Relaxed structures: Al0.9375Ga0.0625As0.875Sb0.125/In0.5Ga0.5P on GaAs(001)

Each layer is strained to the substrate's lattice, and an alloy is one quasirandom cell.

A superlattice of the two layers (Al23As22Ga13In12P24Sb2), relaxed in r2SCAN:
96
Lattice="7.9917 0 0 0 7.9917 0 0 0 34.3988" pbc="T T T"
Al 7.983 7.973 0.74
Al 4.013 4.015 0.805
Al 7.973 4.015 0.766
Al 4.003 7.973 0.759
As 1.985 4.022 2.195
As 6.005 4.004 2.228
As 1.989 7.965 2.173
As 6 7.985 2.165
Al 1.982 1.993 3.589
Al 6.008 1.97 3.593
Al 1.99 5.999 3.645
Al 5.998 6.025 3.619
As 4.003 1.98 4.985
As 7.983 1.974 5.042
As 4.009 6.018 5.049
As 7.974 6.02 5.064
Al 4.084 3.97 6.398
Al 7.894 3.992 6.435
Ga 3.997 0.035 6.484
Al 7.988 0.005 6.521
As 2.012 0.031 7.94
As 5.978 0.022 7.939
As 5.97 3.966 7.941
Sb 2.012 3.974 7.952
Al 5.9 5.995 9.327
Al 5.988 1.987 9.421
Al 2.109 6.104 9.424
Al 1.999 1.899 9.518
As 4.019 1.969 10.897
As 7.966 1.97 10.907
As 4.03 6.02 10.907
Sb 7.975 6.011 10.907
Al 3.996 3.985 12.297
Al 4.022 0.008 12.369
Al 0.004 3.891 12.417
Al 7.97 0.095 12.464
As 2.025 0.027 13.823
As 2.042 3.964 13.785
As 5.954 3.972 13.776
As 5.969 0.021 13.859
Al 2.016 5.976 15.198
Al 5.977 5.967 15.209
Al 2.043 2.011 15.276
Al 5.954 2.023 15.26
As 7.98 2.085 16.618
As 0.002 5.908 16.573
As 4.014 1.993 16.741
As 3.994 5.991 16.654
Ga 4.004 4.023 18.118
Ga 7.975 4.018 18.106
Ga 4.012 7.956 18.135
In 7.972 7.974 18.148
P 1.993 4.004 19.393
P 5.989 4.082 19.464
P 2.112 7.989 19.513
P 5.877 7.893 19.589
Ga 5.952 5.948 20.948
In 2.043 2.041 20.986
In 5.955 2.032 20.98
In 2.029 5.956 20.993
P 7.868 5.989 22.331
P 0.002 1.991 22.456
P 4.112 5.883 22.451
P 4.002 2.111 22.581
Ga 4.04 4.038 23.938
In 7.954 4.03 23.929
In 7.945 7.946 23.934
In 4.034 7.955 23.933
P 2.108 4.105 25.301
P 5.888 4 25.418
P 1.996 7.88 25.42
P 5.988 0.006 25.537
In 2.035 2.034 26.778
Ga 5.953 2.039 26.797
Ga 2.039 5.953 26.769
Ga 5.961 5.963 26.78
P 0.002 5.883 28.034
P 7.883 2.117 28.145
P 4.003 5.989 28.154
P 4.103 1.999 28.268
Ga 4.031 4.032 29.533
Ga 7.952 4.04 29.512
Ga 4.04 7.952 29.537
In 7.959 7.96 29.491
P 1.992 4.004 30.774
P 2.093 0 30.857
P 5.994 4.112 30.908
P 5.911 7.879 30.986
In 2.017 2.027 32.348
In 5.977 2.019 32.362
In 2.011 5.972 32.357
Ga 5.976 5.975 32.392
P 4.081 5.972 33.84
P 7.902 5.987 33.802
P 0.006 2.005 33.887
P 3.992 2.017 33.926
